Relaxed crystal structures

InAsSe3 (P21/m), relaxed in r2SCAN+rVV10:
{"group": "P2_1/m", "cell": {"a": 6.63, "b": 3.86, "c": 9.602, "beta": 90.69}, "sites": [["In", "2e", 0.0861, 0.25, 0.3255], ["As", "2e", 0.4036, 0.25, 0.7059], ["Se", "2e", 0.088, 0.25, 0.8387], ["Se", "2e", 0.4312, 0.25, 0.1587], ["Se", "2e", 0.7531, 0.25, 0.5008]]}

GaAsSe3 (P3m1), relaxed in r2SCAN+rVV10:
{"group": "P3m1", "cell": {"a": 3.821, "c": 19.28}, "sites": [["Se", "1a", 0, 0, 0.0814], ["Ga", "1b", "1/3", "2/3", 0.1388], ["Se", "1b", "1/3", "2/3", 0.2589], ["As", "1c", "2/3", "1/3", 0.3452], ["Se", "1a", 0, 0, 0.4194], ["Se", "1b", "1/3", "2/3", 0.5749], ["As", "1a", 0, 0, 0.6491], ["Se", "1c", "2/3", "1/3", 0.7353], ["Ga", "1c", "2/3", "1/3", 0.8555], ["Se", "1b", "1/3", "2/3", 0.9128]]}

BAsO3 (P-3), relaxed in r2SCAN+rVV10:
{"group": "P-3", "cell": {"a": 4.647, "c": 7.442}, "sites": [["B", "2d", "1/3", "2/3", 0.2006], ["As", "2d", "2/3", "1/3", 0.3162], ["O", "6g", 0.3648, 0.3884, 0.2008]]}

BAsO3 (R3), relaxed in r2SCAN+rVV10:
{"group": "R3", "cell": {"a": 4.719, "c": 10.362}, "sites": [["B", "3a", 0, 0, 0.3333], ["As", "3a", 0, 0, 0.7519], ["O", "9b", 0.381, 0.4027, -0.0038]]}

InAsSe3 (R3m), relaxed in r2SCAN+rVV10:
{"group": "R3m", "cell": {"a": 3.881, "c": 27.865}, "sites": [["Se", "3a", 0, 0, 0], ["In", "3a", 0, 0, 0.3982], ["Se", "3a", 0, 0, 0.7816], ["As", "3a", 0, 0, 0.6035], ["Se", "3a", 0, 0, 0.2207]]}

BiInSe3 (P321), relaxed in r2SCAN+rVV10:
{"group": "P321", "cell": {"a": 10.688, "c": 20.042}, "sites": [["Se", "2d", "1/3", "2/3", 0.0829], ["Se", "6g", 0.4766, 0.0963, 0.0837], ["Se", "6g", 0.1886, 0.239, 0.0869], ["In", "2d", "2/3", "1/3", 0.1482], ["In", "6g", 0.809, 0.7592, 0.1505], ["In", "6g", 0.5213, 0.9038, 0.1489], ["Se", "2c", 0, 0, 0.2402], ["Se", "6g", 0.1413, 0.4309, 0.2387], ["Se", "6g", 0.8563, 0.5714, 0.239], ["Bi", "2d", "1/3", "2/3", 0.3393], ["Bi", "6g", 0.4776, 0.0957, 0.3391], ["Bi", "6g", 0.1907, 0.2392, 0.3371], ["Se", "2d", "2/3", "1/3", 0.4198], ["Se", "6g", 0.812, 0.7614, 0.4166], ["Se", "6g", 0.5239, 0.9037, 0.419]]}

BiInS3 (P321), relaxed in r2SCAN+rVV10:
{"group": "P321", "cell": {"a": 10.317, "c": 19.131}, "sites": [["S", "2d", "1/3", "2/3", 0.0849], ["S", "6g", 0.4766, 0.0962, 0.0858], ["S", "6g", 0.189, 0.2389, 0.0887], ["In", "2d", "2/3", "1/3", 0.147], ["In", "6g", 0.8091, 0.7596, 0.1491], ["In", "6g", 0.5216, 0.904, 0.1476], ["S", "2c", 0, 0, 0.239], ["S", "6g", 0.1413, 0.4309, 0.2376], ["S", "6g", 0.8562, 0.5714, 0.238], ["Bi", "2d", "1/3", "2/3", 0.3391], ["Bi", "6g", 0.4774, 0.0957, 0.3388], ["Bi", "6g", 0.1906, 0.239, 0.337], ["S", "2d", "2/3", "1/3", 0.4175], ["S", "6g", 0.812, 0.7615, 0.4145], ["S", "6g", 0.5239, 0.9038, 0.4168]]}

BiInSe3 (R3m), relaxed in r2SCAN+rVV10:
{"group": "R3m", "cell": {"a": 4.16, "c": 29.455}, "sites": [["Se", "3a", 0, 0, 0], ["In", "3a", 0, 0, 0.7049], ["Se", "3a", 0, 0, 0.7907], ["Bi", "3a", 0, 0, 0.5183], ["Se", "3a", 0, 0, 0.238]]}

InSbSe3 (P321), relaxed in r2SCAN+rVV10:
{"group": "P321", "cell": {"a": 10.573, "c": 19.815}, "sites": [["Se", "2d", "1/3", "2/3", 0.0836], ["Se", "6g", 0.4768, 0.0962, 0.0849], ["Se", "6g", 0.1891, 0.2384, 0.088], ["In", "2d", "2/3", "1/3", 0.151], ["In", "6g", 0.8081, 0.7592, 0.1534], ["In", "6g", 0.5212, 0.9034, 0.1517], ["Se", "2c", 0, 0, 0.2454], ["Se", "6g", 0.1411, 0.4302, 0.2431], ["Se", "6g", 0.8566, 0.5716, 0.244], ["Sb", "2d", "1/3", "2/3", 0.3407], ["Sb", "6g", 0.4768, 0.0958, 0.3398], ["Sb", "6g", 0.1913, 0.2386, 0.338], ["Se", "2d", "2/3", "1/3", 0.4185], ["Se", "6g", 0.8127, 0.7609, 0.4157], ["Se", "6g", 0.5228, 0.903, 0.418]]}

InSbTe3 (P321), relaxed in r2SCAN+rVV10:
{"group": "P321", "cell": {"a": 11.277, "c": 21.322}, "sites": [["Te", "2d", "1/3", "2/3", 0.082], ["Te", "6g", 0.4769, 0.0967, 0.0836], ["Te", "6g", 0.1885, 0.2391, 0.0876], ["In", "2d", "2/3", "1/3", 0.153], ["In", "6g", 0.8081, 0.7582, 0.1557], ["In", "6g", 0.5196, 0.903, 0.1536], ["Te", "2c", 0, 0, 0.2477], ["Te", "6g", 0.1412, 0.4306, 0.2454], ["Te", "6g", 0.8566, 0.5715, 0.2463], ["Sb", "2d", "1/3", "2/3", 0.3402], ["Sb", "6g", 0.4773, 0.0959, 0.3395], ["Sb", "6g", 0.1911, 0.2388, 0.3376], ["Te", "2d", "2/3", "1/3", 0.4201], ["Te", "6g", 0.8127, 0.7606, 0.4168], ["Te", "6g", 0.5227, 0.9026, 0.4194]]}

InSbSe3 (P321), relaxed in vdW-DF-cx:
{"group": "P321", "cell": {"a": 10.568, "c": 19.646}, "sites": [["Se", "2d", "1/3", "2/3", 0.0815], ["Se", "6g", 0.4766, 0.0963, 0.0827], ["Se", "6g", 0.1888, 0.2388, 0.0859], ["In", "2d", "2/3", "1/3", 0.151], ["In", "6g", 0.8086, 0.7592, 0.1533], ["In", "6g", 0.521, 0.9035, 0.1515], ["Se", "2c", 0, 0, 0.2455], ["Se", "6g", 0.1414, 0.4305, 0.2438], ["Se", "6g", 0.8566, 0.5714, 0.2444], ["Sb", "2d", "1/3", "2/3", 0.3413], ["Sb", "6g", 0.4772, 0.0958, 0.3409], ["Sb", "6g", 0.1911, 0.2391, 0.3389], ["Se", "2d", "2/3", "1/3", 0.4217], ["Se", "6g", 0.8127, 0.7609, 0.4184], ["Se", "6g", 0.5232, 0.903, 0.4209]]}

InSbSe3 (Pnma), relaxed in r2SCAN+rVV10:
{"group": "Pnma", "cell": {"a": 9.744, "b": 4, "c": 13.904}, "sites": [["In", "4c", 0.1481, 0.25, 0.0454], ["Sb", "4c", 0.0288, 0.25, 0.6429], ["Se", "4c", 0.0048, 0.25, 0.8811], ["Se", "4c", 0.161, 0.25, 0.4771], ["Se", "4c", 0.3066, 0.25, 0.2069]]}

InSbSe3 (P21/m), relaxed in r2SCAN+rVV10:
{"group": "P2_1/m", "cell": {"a": 6.911, "b": 3.971, "c": 9.689, "beta": 90.76}, "sites": [["In", "2e", 0.081, 0.25, 0.3155], ["Sb", "2e", 0.4126, 0.25, 0.697], ["Se", "2e", 0.0832, 0.25, 0.8398], ["Se", "2e", 0.4138, 0.25, 0.1545], ["Se", "2e", 0.7702, 0.25, 0.5073]]}
